Relaxed structures from a DFT study of the reaction Ga (adatom) + Si (top layer) → Ga (top layer) + Si (adatom) (incorporation of an adatom) on clean Si(001)-2×1

They can include metastable forms and reference structures, such as a clean host or a free molecule. Learned potentials proposed many of the starting structures, and made any amorphous part.

A slab (GaH32Si112, net moment 1 μB), relaxed in r2SCAN+rVV10 with the first 64 atoms held:
145
Lattice="15.3748 0 0 0 15.3748 0 0 0 25" pbc="T T F"
H 1.922 0.789 6
H 5.766 0.789 6
H 9.609 0.789 6
H 13.453 0.789 6
H 1.922 3.055 6
H 5.766 3.055 6
H 9.609 3.055 6
H 13.453 3.055 6
H 1.922 4.633 6
H 5.766 4.633 6
H 9.609 4.633 6
H 13.453 4.633 6
H 1.922 6.899 6
H 5.766 6.899 6
H 9.609 6.899 6
H 13.453 6.899 6
H 1.922 8.476 6
H 5.766 8.476 6
H 9.609 8.476 6
H 13.453 8.476 6
H 1.922 10.742 6
H 5.766 10.742 6
H 9.609 10.742 6
H 13.453 10.742 6
H 1.922 12.32 6
H 5.766 12.32 6
H 9.609 12.32 6
H 13.453 12.32 6
H 1.922 14.586 6
H 5.766 14.586 6
H 9.609 14.586 6
H 13.453 14.586 6
Si 1.922 1.922 6.968
Si 5.766 1.922 6.968
Si 9.609 1.922 6.968
Si 13.453 1.922 6.968
Si 1.922 5.766 6.968
Si 5.766 5.766 6.968
Si 9.609 5.766 6.968
Si 13.453 5.766 6.968
Si 1.922 9.609 6.968
Si 5.766 9.609 6.968
Si 9.609 9.609 6.968
Si 13.453 9.609 6.968
Si 1.922 13.453 6.968
Si 5.766 13.453 6.968
Si 9.609 13.453 6.968
Si 13.453 13.453 6.968
Si 0 1.922 8.327
Si 3.844 1.922 8.327
Si 7.687 1.922 8.327
Si 11.531 1.922 8.327
Si 0 5.766 8.327
Si 3.844 5.766 8.327
Si 7.687 5.766 8.327
Si 11.531 5.766 8.327
Si 0 9.609 8.327
Si 3.844 9.609 8.327
Si 7.687 9.609 8.327
Si 11.531 9.609 8.327
Si 0 13.453 8.327
Si 3.844 13.453 8.327
Si 7.687 13.453 8.327
Si 11.531 13.453 8.327
Si 7.665 -0.001 9.69
Si 11.591 0.001 9.678
Si 3.859 3.843 9.689
Si 7.629 3.843 9.683
Si 11.561 3.845 9.692
Si 15.329 3.848 9.696
Si 3.892 7.689 9.681
Si 7.674 7.684 9.68
Si 11.589 7.685 9.678
Si 15.34 7.682 9.675
Si 3.86 11.532 9.682
Si 7.63 11.535 9.674
Si 11.551 11.531 9.685
Si 15.313 11.536 9.68
Si 3.901 15.372 9.688
Si 15.365 15.371 9.689
Si 9.639 0.001 10.94
Si 9.585 3.843 10.939
Si 1.927 7.673 10.93
Si 9.639 7.684 10.941
Si 1.892 11.54 10.938
Si 9.58 11.531 10.938
Si 1.908 3.853 10.975
Si 1.954 15.362 10.965
Si 13.477 0.008 11.131
Si 5.739 3.839 11.14
Si 5.791 7.676 11.12
Si 13.465 7.678 11.137
Si 5.747 11.546 11.124
Si 13.429 11.526 11.142
Si 5.786 -0.001 11.151
Si 13.441 3.857 11.159
Si 1.802 9.605 12.211
Si 1.93 1.916 12.286
Si 9.611 1.922 12.267
Si 1.891 5.786 12.297
Si 9.618 5.762 12.27
Si 9.599 9.609 12.264
Si 1.96 13.433 12.295
Si 9.608 13.452 12.265
Si 5.783 5.766 12.543
Si 5.797 9.608 12.494
Si 13.439 9.599 12.54
Si 13.432 13.46 12.529
Si 5.763 1.924 12.56
Si 13.456 1.921 12.551
Si 13.486 5.778 12.579
Si 5.764 13.45 12.566
Si 3.694 9.623 13.574
Si 3.739 1.815 13.824
Si 11.427 1.819 13.802
Si 0.106 2.022 13.812
Si 7.797 2.031 13.804
Si 7.802 5.65 13.803
Si 0.144 5.815 13.846
Si 3.759 5.813 13.802
Si 11.438 5.878 13.804
Si 0.074 9.48 13.79
Si 11.415 9.499 13.796
Si 7.788 9.717 13.803
Si 7.797 13.345 13.802
Si 0.087 13.419 13.768
Si 3.744 13.532 13.841
Si 11.419 13.565 13.806
Si 8.68 0.001 14.537
Si 10.548 3.852 14.539
Si 8.672 7.684 14.534
Si 10.539 11.53 14.536
Si 1.031 0.02 14.558
Si 2.81 3.824 14.565
Si 2.881 7.753 14.811
Si 0.722 11.457 14.877
Si 3.111 11.498 14.883
Si 0.597 3.888 15.182
Si 10.902 0.006 15.262
Si 8.323 3.841 15.268
Si 0.517 7.695 15.283
Si 10.892 7.69 15.258
Si 8.312 11.531 15.264
Si 3.246 15.369 15.274
Ga 3.594 9.559 16.378

A slab (GaH32Si112, net moment 1 μB), relaxed in r2SCAN+rVV10 with the first 64 atoms held:
145
Lattice="15.3748 0 0 0 15.3748 0 0 0 25" pbc="T T F"
H 1.922 0.789 6
H 5.766 0.789 6
H 9.609 0.789 6
H 13.453 0.789 6
H 1.922 3.055 6
H 5.766 3.055 6
H 9.609 3.055 6
H 13.453 3.055 6
H 1.922 4.633 6
H 5.766 4.633 6
H 9.609 4.633 6
H 13.453 4.633 6
H 1.922 6.899 6
H 5.766 6.899 6
H 9.609 6.899 6
H 13.453 6.899 6
H 1.922 8.476 6
H 5.766 8.476 6
H 9.609 8.476 6
H 13.453 8.476 6
H 1.922 10.742 6
H 5.766 10.742 6
H 9.609 10.742 6
H 13.453 10.742 6
H 1.922 12.32 6
H 5.766 12.32 6
H 9.609 12.32 6
H 13.453 12.32 6
H 1.922 14.586 6
H 5.766 14.586 6
H 9.609 14.586 6
H 13.453 14.586 6
Si 1.922 1.922 6.968
Si 5.766 1.922 6.968
Si 9.609 1.922 6.968
Si 13.453 1.922 6.968
Si 1.922 5.766 6.968
Si 5.766 5.766 6.968
Si 9.609 5.766 6.968
Si 13.453 5.766 6.968
Si 1.922 9.609 6.968
Si 5.766 9.609 6.968
Si 9.609 9.609 6.968
Si 13.453 9.609 6.968
Si 1.922 13.453 6.968
Si 5.766 13.453 6.968
Si 9.609 13.453 6.968
Si 13.453 13.453 6.968
Si 0 1.922 8.327
Si 3.844 1.922 8.327
Si 7.687 1.922 8.327
Si 11.531 1.922 8.327
Si 0 5.766 8.327
Si 3.844 5.766 8.327
Si 7.687 5.766 8.327
Si 11.531 5.766 8.327
Si 0 9.609 8.327
Si 3.844 9.609 8.327
Si 7.687 9.609 8.327
Si 11.531 9.609 8.327
Si 0 13.453 8.327
Si 3.844 13.453 8.327
Si 7.687 13.453 8.327
Si 11.531 13.453 8.327
Si 3.869 3.843 9.685
Si 7.642 3.848 9.694
Si 11.552 3.845 9.685
Si 15.317 3.843 9.681
Si 3.903 7.686 9.68
Si 7.652 7.681 9.675
Si 11.575 7.688 9.685
Si 15.357 7.684 9.68
Si 3.861 11.533 9.683
Si 7.622 11.536 9.68
Si 11.546 11.534 9.681
Si 15.318 11.536 9.672
Si 3.911 15.373 9.683
Si 7.68 15.372 9.693
Si 11.59 15.372 9.689
Si 15.356 15.373 9.692
Si 1.897 3.841 10.938
Si 1.948 7.686 10.94
Si 9.608 7.684 10.936
Si 1.891 11.533 10.938
Si 9.578 11.554 10.936
Si 1.956 15.373 10.942
Si 9.601 3.855 10.968
Si 9.644 15.364 10.967
Si 5.746 3.842 11.145
Si 13.429 3.834 11.138
Si 5.783 7.684 11.141
Si 13.475 7.681 11.125
Si 5.734 11.534 11.139
Si 13.435 11.551 11.12
Si 5.798 15.368 11.144
Si 13.475 15.369 11.153
Si 9.488 9.618 12.21
Si 1.926 1.921 12.268
Si 9.617 1.923 12.278
Si 1.927 5.762 12.264
Si 9.593 5.79 12.294
Si 1.912 9.61 12.263
Si 9.621 13.445 12.307
Si 1.926 13.451 12.27
Si 5.772 1.916 12.548
Si 13.476 5.761 12.539
Si 5.751 9.611 12.539
Si 13.484 9.621 12.494
Si 13.453 1.92 12.558
Si 5.769 5.763 12.555
Si 5.78 13.447 12.557
Si 13.446 13.445 12.57
Si 11.381 9.62 13.573
Si 3.744 1.815 13.802
Si 11.429 1.795 13.819
Si 0.111 2.025 13.803
Si 7.801 1.998 13.799
Si 0.117 5.647 13.802
Si 7.799 5.689 13.807
Si 11.455 5.796 13.798
Si 3.739 5.873 13.801
Si 3.728 9.505 13.794
Si 0.101 9.721 13.803
Si 7.761 9.723 13.788
Si 0.108 13.343 13.804
Si 7.799 13.309 13.833
Si 11.419 13.518 13.84
Si 3.746 13.556 13.805
Si 2.857 3.842 14.538
Si 0.985 7.686 14.528
Si 2.852 11.533 14.542
Si 8.678 15.338 14.54
Si 0.998 15.371 14.536
Si 10.506 3.8 14.56
Si 8.35 7.722 14.842
Si 10.619 11.506 14.786
Si 10.729 7.758 14.893
Si 8.291 3.837 15.225
Si 3.221 -0.001 15.258
Si 0.632 3.836 15.267
Si 3.205 7.691 15.252
Si 0.623 11.531 15.268
Si 8.242 11.486 15.318
Si 10.897 15.356 15.26
Ga 11.245 9.69 16.381

A slab (GaH32Si112, net moment 1 μB), relaxed in r2SCAN+rVV10 with the first 64 atoms held:
145
Lattice="15.3748 0 0 0 15.3748 0 0 0 25" pbc="T T F"
H 1.922 0.789 6
H 5.766 0.789 6
H 9.609 0.789 6
H 13.453 0.789 6
H 1.922 3.055 6
H 5.766 3.055 6
H 9.609 3.055 6
H 13.453 3.055 6
H 1.922 4.633 6
H 5.766 4.633 6
H 9.609 4.633 6
H 13.453 4.633 6
H 1.922 6.899 6
H 5.766 6.899 6
H 9.609 6.899 6
H 13.453 6.899 6
H 1.922 8.476 6
H 5.766 8.476 6
H 9.609 8.476 6
H 13.453 8.476 6
H 1.922 10.742 6
H 5.766 10.742 6
H 9.609 10.742 6
H 13.453 10.742 6
H 1.922 12.32 6
H 5.766 12.32 6
H 9.609 12.32 6
H 13.453 12.32 6
H 1.922 14.586 6
H 5.766 14.586 6
H 9.609 14.586 6
H 13.453 14.586 6
Si 1.922 1.922 6.968
Si 5.766 1.922 6.968
Si 9.609 1.922 6.968
Si 13.453 1.922 6.968
Si 1.922 5.766 6.968
Si 5.766 5.766 6.968
Si 9.609 5.766 6.968
Si 13.453 5.766 6.968
Si 1.922 9.609 6.968
Si 5.766 9.609 6.968
Si 9.609 9.609 6.968
Si 13.453 9.609 6.968
Si 1.922 13.453 6.968
Si 5.766 13.453 6.968
Si 9.609 13.453 6.968
Si 13.453 13.453 6.968
Si 0 1.922 8.327
Si 3.844 1.922 8.327
Si 7.687 1.922 8.327
Si 11.531 1.922 8.327
Si 0 5.766 8.327
Si 3.844 5.766 8.327
Si 7.687 5.766 8.327
Si 11.531 5.766 8.327
Si 0 9.609 8.327
Si 3.844 9.609 8.327
Si 7.687 9.609 8.327
Si 11.531 9.609 8.327
Si 0 13.453 8.327
Si 3.844 13.453 8.327
Si 7.687 13.453 8.327
Si 11.531 13.453 8.327
Si 15.308 -0.001 9.683
Si 3.902 3.843 9.681
Si 7.667 3.845 9.685
Si 11.577 3.848 9.694
Si 15.35 3.843 9.685
Si 3.86 7.684 9.68
Si 7.642 7.688 9.684
Si 11.565 7.681 9.676
Si 15.315 7.686 9.68
Si 3.901 11.536 9.673
Si 7.673 11.534 9.681
Si 11.597 11.536 9.679
Si 15.358 11.533 9.683
Si 3.863 15.373 9.692
Si 7.629 15.372 9.689
Si 11.539 15.372 9.693
Si 1.947 3.841 10.937
Si 1.894 7.686 10.94
Si 9.608 7.684 10.936
Si 1.953 11.534 10.937
Si 9.642 11.554 10.935
Si 1.888 15.373 10.942
Si 9.618 3.854 10.967
Si 9.575 15.362 10.967
Si 5.79 3.834 11.137
Si 13.473 3.842 11.144
Si 5.742 7.68 11.125
Si 13.435 7.685 11.141
Si 5.784 11.55 11.12
Si 13.485 11.535 11.139
Si 13.421 15.368 11.144
Si 5.744 15.368 11.153
Si 9.73 9.617 12.21
Si 1.919 1.922 12.267
Si 9.603 1.922 12.277
Si 1.916 5.762 12.264
Si 9.622 5.79 12.294
Si 1.931 9.61 12.262
Si 9.599 13.443 12.308
Si 1.92 13.451 12.271
Si 13.447 1.916 12.549
Si 5.741 5.761 12.538
Si 5.733 9.619 12.495
Si 13.466 9.612 12.539
Si 5.766 1.919 12.559
Si 13.449 5.763 12.553
Si 5.774 13.444 12.57
Si 13.439 13.448 12.557
Si 7.836 9.62 13.573
Si 0.101 1.813 13.802
Si 7.792 1.795 13.818
Si 3.733 2.027 13.804
Si 11.419 1.999 13.8
Si 3.726 5.649 13.803
Si 11.419 5.69 13.806
Si 7.761 5.794 13.8
Si 0.103 5.871 13.801
Si 0.115 9.505 13.793
Si 3.741 9.723 13.804
Si 11.456 9.727 13.79
Si 3.737 13.343 13.805
Si 11.421 13.311 13.833
Si 7.801 13.515 13.84
Si 0.099 13.556 13.805
Si 0.986 3.841 14.538
Si 2.857 7.688 14.528
Si 0.992 11.532 14.542
Si 10.542 15.34 14.542
Si 2.85 15.372 14.538
Si 8.714 3.8 14.56
Si 10.865 7.724 14.838
Si 8.6 11.503 14.789
Si 8.485 7.756 14.893
Si 10.93 3.838 15.227
Si 3.211 3.838 15.269
Si 0.637 7.69 15.251
Si 3.221 11.532 15.27
Si 10.977 11.488 15.321
Si 0.626 15.373 15.258
Si 8.322 15.355 15.258
Ga 7.972 9.687 16.382

A slab (GaH32Si112, net moment 1 μB), relaxed in r2SCAN+rVV10 with the first 64 atoms held:
145
Lattice="15.3748 0 0 0 15.3748 0 0 0 25" pbc="T T F"
H 1.922 0.789 6
H 5.766 0.789 6
H 9.609 0.789 6
H 13.453 0.789 6
H 1.922 3.055 6
H 5.766 3.055 6
H 9.609 3.055 6
H 13.453 3.055 6
H 1.922 4.633 6
H 5.766 4.633 6
H 9.609 4.633 6
H 13.453 4.633 6
H 1.922 6.899 6
H 5.766 6.899 6
H 9.609 6.899 6
H 13.453 6.899 6
H 1.922 8.476 6
H 5.766 8.476 6
H 9.609 8.476 6
H 13.453 8.476 6
H 1.922 10.742 6
H 5.766 10.742 6
H 9.609 10.742 6
H 13.453 10.742 6
H 1.922 12.32 6
H 5.766 12.32 6
H 9.609 12.32 6
H 13.453 12.32 6
H 1.922 14.586 6
H 5.766 14.586 6
H 9.609 14.586 6
H 13.453 14.586 6
Si 1.922 1.922 6.968
Si 5.766 1.922 6.968
Si 9.609 1.922 6.968
Si 13.453 1.922 6.968
Si 1.922 5.766 6.968
Si 5.766 5.766 6.968
Si 9.609 5.766 6.968
Si 13.453 5.766 6.968
Si 1.922 9.609 6.968
Si 5.766 9.609 6.968
Si 9.609 9.609 6.968
Si 13.453 9.609 6.968
Si 1.922 13.453 6.968
Si 5.766 13.453 6.968
Si 9.609 13.453 6.968
Si 13.453 13.453 6.968
Si 0 1.922 8.327
Si 3.844 1.922 8.327
Si 7.687 1.922 8.327
Si 11.531 1.922 8.327
Si 0 5.766 8.327
Si 3.844 5.766 8.327
Si 7.687 5.766 8.327
Si 11.531 5.766 8.327
Si 0 9.609 8.327
Si 3.844 9.609 8.327
Si 7.687 9.609 8.327
Si 11.531 9.609 8.327
Si 0 13.453 8.327
Si 3.844 13.453 8.327
Si 7.687 13.453 8.327
Si 11.531 13.453 8.327
Si 3.865 0 9.689
Si 7.625 0 9.684
Si 11.545 0 9.683
Si 15.314 0 9.679
Si 3.911 3.847 9.696
Si 7.658 3.848 9.697
Si 11.571 3.84 9.673
Si 15.368 3.839 9.676
Si 3.883 7.687 9.683
Si 7.622 7.687 9.688
Si 11.538 7.687 9.677
Si 15.324 7.687 9.672
Si 3.912 11.527 9.696
Si 7.659 11.527 9.698
Si 11.571 11.535 9.673
Si 15.368 11.536 9.676
Si 1.891 0.001 10.941
Si 9.579 0 10.943
Si 1.912 7.688 10.92
Si 9.576 7.687 10.945
Si 1.951 3.843 10.953
Si 9.627 3.852 10.954
Si 1.952 11.533 10.953
Si 9.628 11.522 10.955
Si 13.426 -0.001 11.129
Si 13.473 3.804 11.087
Si 13.429 7.687 11.103
Si 13.473 11.569 11.087
Si 5.743 0 11.153
Si 5.79 3.868 11.185
Si 5.746 7.687 11.172
Si 5.79 11.506 11.186
Si 1.922 1.918 12.276
Si 9.611 1.921 12.267
Si 1.966 5.784 12.252
Si 9.607 5.775 12.279
Si 1.965 9.593 12.251
Si 9.607 9.599 12.28
Si 1.923 13.458 12.278
Si 9.611 13.453 12.269
Si 13.425 5.726 12.449
Si 13.425 9.648 12.45
Si 13.453 1.914 12.536
Si 13.453 13.46 12.536
Si 5.778 1.924 12.568
Si 5.776 5.798 12.628
Si 5.774 9.576 12.629
Si 5.778 13.45 12.567
Si 11.445 5.655 13.727
Si 0.067 5.771 13.661
Si 0.066 9.604 13.662
Si 11.444 9.719 13.728
Si 0.096 1.793 13.802
Si 7.813 1.826 13.819
Si 3.739 2.018 13.812
Si 11.434 2.027 13.791
Si 11.436 13.348 13.793
Si 3.741 13.358 13.814
Si 7.813 13.547 13.82
Si 0.095 13.58 13.802
Si 3.684 5.734 13.855
Si 7.847 5.918 13.88
Si 7.847 9.455 13.88
Si 3.683 9.64 13.854
Si 2.841 0 14.55
Si 10.556 0 14.538
Si 0.999 3.806 14.521
Si 8.716 3.863 14.536
Si 8.714 11.511 14.536
Si 0.998 11.568 14.521
Si 10.976 7.687 14.832
Si 0.474 7.687 14.967
Si 2.963 7.687 15.009
Si 3.202 3.85 15.232
Si 10.952 3.862 15.222
Si 3.201 11.524 15.231
Si 10.951 11.512 15.221
Si 0.612 -0.001 15.277
Si 8.338 0 15.264
Si 8.503 7.686 15.409
Ga 13.36 7.687 15.791

A slab (GaH32Si112, net moment 1 μB), relaxed in r2SCAN+rVV10 with the first 64 atoms held:
145
Lattice="15.3748 0 0 0 15.3748 0 0 0 25" pbc="T T F"
H 1.922 0.789 6
H 5.766 0.789 6
H 9.609 0.789 6
H 13.453 0.789 6
H 1.922 3.055 6
H 5.766 3.055 6
H 9.609 3.055 6
H 13.453 3.055 6
H 1.922 4.633 6
H 5.766 4.633 6
H 9.609 4.633 6
H 13.453 4.633 6
H 1.922 6.899 6
H 5.766 6.899 6
H 9.609 6.899 6
H 13.453 6.899 6
H 1.922 8.476 6
H 5.766 8.476 6
H 9.609 8.476 6
H 13.453 8.476 6
H 1.922 10.742 6
H 5.766 10.742 6
H 9.609 10.742 6
H 13.453 10.742 6
H 1.922 12.32 6
H 5.766 12.32 6
H 9.609 12.32 6
H 13.453 12.32 6
H 1.922 14.586 6
H 5.766 14.586 6
H 9.609 14.586 6
H 13.453 14.586 6
Si 1.922 1.922 6.968
Si 5.766 1.922 6.968
Si 9.609 1.922 6.968
Si 13.453 1.922 6.968
Si 1.922 5.766 6.968
Si 5.766 5.766 6.968
Si 9.609 5.766 6.968
Si 13.453 5.766 6.968
Si 1.922 9.609 6.968
Si 5.766 9.609 6.968
Si 9.609 9.609 6.968
Si 13.453 9.609 6.968
Si 1.922 13.453 6.968
Si 5.766 13.453 6.968
Si 9.609 13.453 6.968
Si 13.453 13.453 6.968
Si 0 1.922 8.327
Si 3.844 1.922 8.327
Si 7.687 1.922 8.327
Si 11.531 1.922 8.327
Si 0 5.766 8.327
Si 3.844 5.766 8.327
Si 7.687 5.766 8.327
Si 11.531 5.766 8.327
Si 0 9.609 8.327
Si 3.844 9.609 8.327
Si 7.687 9.609 8.327
Si 11.531 9.609 8.327
Si 0 13.453 8.327
Si 3.844 13.453 8.327
Si 7.687 13.453 8.327
Si 11.531 13.453 8.327
Si 3.857 0 9.682
Si 7.626 0 9.679
Si 11.552 0 9.69
Si 15.312 0 9.684
Si 3.883 3.84 9.672
Si 7.68 3.839 9.675
Si 11.599 3.847 9.696
Si 15.345 3.848 9.697
Si 3.851 7.687 9.676
Si 7.637 7.687 9.672
Si 11.571 7.687 9.684
Si 15.31 7.687 9.688
Si 3.883 11.535 9.672
Si 7.68 11.536 9.675
Si 11.599 11.527 9.696
Si 15.346 11.526 9.698
Si 1.892 0 10.943
Si 9.578 0 10.942
Si 1.89 7.687 10.945
Si 9.6 7.688 10.921
Si 9.639 3.844 10.953
Si 1.939 3.852 10.955
Si 1.94 11.522 10.955
Si 9.639 11.532 10.953
Si 5.738 0 11.129
Si 5.785 3.805 11.086
Si 5.742 7.687 11.103
Si 5.785 11.569 11.086
Si 13.431 -0.001 11.154
Si 13.477 3.868 11.185
Si 13.435 7.687 11.172
Si 13.477 11.505 11.186
Si 1.924 1.921 12.267
Si 9.61 1.919 12.276
Si 1.922 5.776 12.279
Si 9.654 5.784 12.252
Si 1.921 9.598 12.28
Si 9.653 9.593 12.252
Si 1.924 13.453 12.269
Si 9.609 13.457 12.277
Si 5.738 5.725 12.448
Si 5.737 9.649 12.448
Si 5.764 1.914 12.535
Si 5.763 13.46 12.534
Si 13.466 1.925 12.568
Si 13.465 5.798 12.628
Si 13.463 9.576 12.629
Si 13.466 13.449 12.568
Si 3.759 5.656 13.727
Si 7.753 5.771 13.66
Si 7.752 9.603 13.661
Si 3.759 9.718 13.728
Si 0.127 1.826 13.819
Si 7.781 1.796 13.801
Si 3.747 2.027 13.792
Si 11.428 2.017 13.812
Si 3.748 13.348 13.793
Si 11.428 13.359 13.813
Si 0.126 13.546 13.82
Si 7.78 13.577 13.8
Si 11.374 5.738 13.855
Si 0.162 5.918 13.88
Si 0.162 9.453 13.88
Si 11.372 9.638 13.854
Si 2.869 0 14.539
Si 10.53 0 14.549
Si 8.684 3.807 14.522
Si 1.03 3.863 14.535
Si 1.028 11.51 14.536
Si 8.682 11.567 14.522
Si 3.294 7.686 14.836
Si 8.162 7.687 14.966
Si 10.654 7.688 15.013
Si 3.266 3.863 15.222
Si 10.889 3.852 15.227
Si 3.266 11.511 15.221
Si 10.888 11.523 15.228
Si 0.65 -0.001 15.264
Si 8.301 -0.001 15.27
Si 0.818 7.686 15.412
Ga 5.677 7.686 15.792

A slab (GaH32Si112, net moment 1 μB), relaxed in r2SCAN+rVV10 with the first 64 atoms held:
145
Lattice="15.3748 0 0 0 15.3748 0 0 0 25" pbc="T T F"
H 1.922 0.789 6
H 5.766 0.789 6
H 9.609 0.789 6
H 13.453 0.789 6
H 1.922 3.055 6
H 5.766 3.055 6
H 9.609 3.055 6
H 13.453 3.055 6
H 1.922 4.633 6
H 5.766 4.633 6
H 9.609 4.633 6
H 13.453 4.633 6
H 1.922 6.899 6
H 5.766 6.899 6
H 9.609 6.899 6
H 13.453 6.899 6
H 1.922 8.476 6
H 5.766 8.476 6
H 9.609 8.476 6
H 13.453 8.476 6
H 1.922 10.742 6
H 5.766 10.742 6
H 9.609 10.742 6
H 13.453 10.742 6
H 1.922 12.32 6
H 5.766 12.32 6
H 9.609 12.32 6
H 13.453 12.32 6
H 1.922 14.586 6
H 5.766 14.586 6
H 9.609 14.586 6
H 13.453 14.586 6
Si 1.922 1.922 6.968
Si 5.766 1.922 6.968
Si 9.609 1.922 6.968
Si 13.453 1.922 6.968
Si 1.922 5.766 6.968
Si 5.766 5.766 6.968
Si 9.609 5.766 6.968
Si 13.453 5.766 6.968
Si 1.922 9.609 6.968
Si 5.766 9.609 6.968
Si 9.609 9.609 6.968
Si 13.453 9.609 6.968
Si 1.922 13.453 6.968
Si 5.766 13.453 6.968
Si 9.609 13.453 6.968
Si 13.453 13.453 6.968
Si 0 1.922 8.327
Si 3.844 1.922 8.327
Si 7.687 1.922 8.327
Si 11.531 1.922 8.327
Si 0 5.766 8.327
Si 3.844 5.766 8.327
Si 7.687 5.766 8.327
Si 11.531 5.766 8.327
Si 0 9.609 8.327
Si 3.844 9.609 8.327
Si 7.687 9.609 8.327
Si 11.531 9.609 8.327
Si 0 13.453 8.327
Si 3.844 13.453 8.327
Si 7.687 13.453 8.327
Si 11.531 13.453 8.327
Si 3.85 0.004 9.674
Si 7.649 0.004 9.671
Si 3.904 3.844 9.679
Si 7.675 3.844 9.682
Si 11.594 3.844 9.685
Si 15.353 3.844 9.691
Si 3.85 7.683 9.675
Si 7.649 7.684 9.671
Si 11.56 7.692 9.698
Si 15.307 7.691 9.697
Si 3.893 11.531 9.672
Si 7.68 11.531 9.676
Si 11.597 11.531 9.688
Si 15.334 11.531 9.684
Si 11.561 15.37 9.698
Si 15.307 15.371 9.697
Si 1.953 3.843 10.942
Si 9.639 3.844 10.944
Si 1.931 11.531 10.922
Si 9.642 11.531 10.944
Si 1.893 0 10.954
Si 1.892 7.687 10.954
Si 9.591 7.696 10.955
Si 9.592 15.365 10.954
Si 5.746 0.039 11.083
Si 5.793 3.845 11.126
Si 5.746 7.649 11.083
Si 5.789 11.531 11.101
Si 13.475 3.844 11.156
Si 13.429 7.712 11.188
Si 13.471 11.532 11.174
Si 13.429 15.35 11.188
Si 1.923 1.925 12.277
Si 9.607 1.921 12.267
Si 1.923 5.761 12.277
Si 9.607 5.765 12.27
Si 1.878 9.626 12.252
Si 9.609 9.621 12.279
Si 1.879 13.435 12.254
Si 9.609 13.442 12.279
Si 5.794 9.57 12.445
Si 5.793 13.493 12.444
Si 5.767 1.929 12.53
Si 5.767 5.76 12.53
Si 13.44 1.919 12.572
Si 13.44 5.768 12.571
Si 13.442 9.642 12.631
Si 13.441 13.421 12.631
Si 7.77 9.501 13.725
Si 3.781 9.617 13.66
Si 3.782 13.447 13.66
Si 7.77 13.561 13.724
Si 0.106 1.828 13.814
Si 7.782 1.816 13.787
Si 3.754 2.048 13.8
Si 11.402 2.014 13.821
Si 3.754 5.642 13.799
Si 11.403 5.672 13.823
Si 0.106 5.859 13.815
Si 7.78 5.871 13.791
Si 0.16 9.582 13.856
Si 11.367 9.764 13.88
Si 11.366 13.299 13.88
Si 0.16 13.481 13.858
Si 2.853 0.037 14.521
Si 1.01 3.844 14.547
Si 8.655 3.844 14.536
Si 2.853 7.653 14.521
Si 10.497 7.708 14.535
Si 10.493 15.354 14.535
Si 8.234 11.531 14.835
Si 0.879 11.531 15.017
Si 3.369 11.532 14.965
Si 0.648 7.695 15.226
Si 8.259 7.707 15.219
Si 0.649 15.368 15.228
Si 8.257 15.355 15.219
Si 3.239 3.845 15.271
Si 10.871 3.843 15.261
Si 10.711 11.531 15.413
Ga 5.853 11.531 15.796
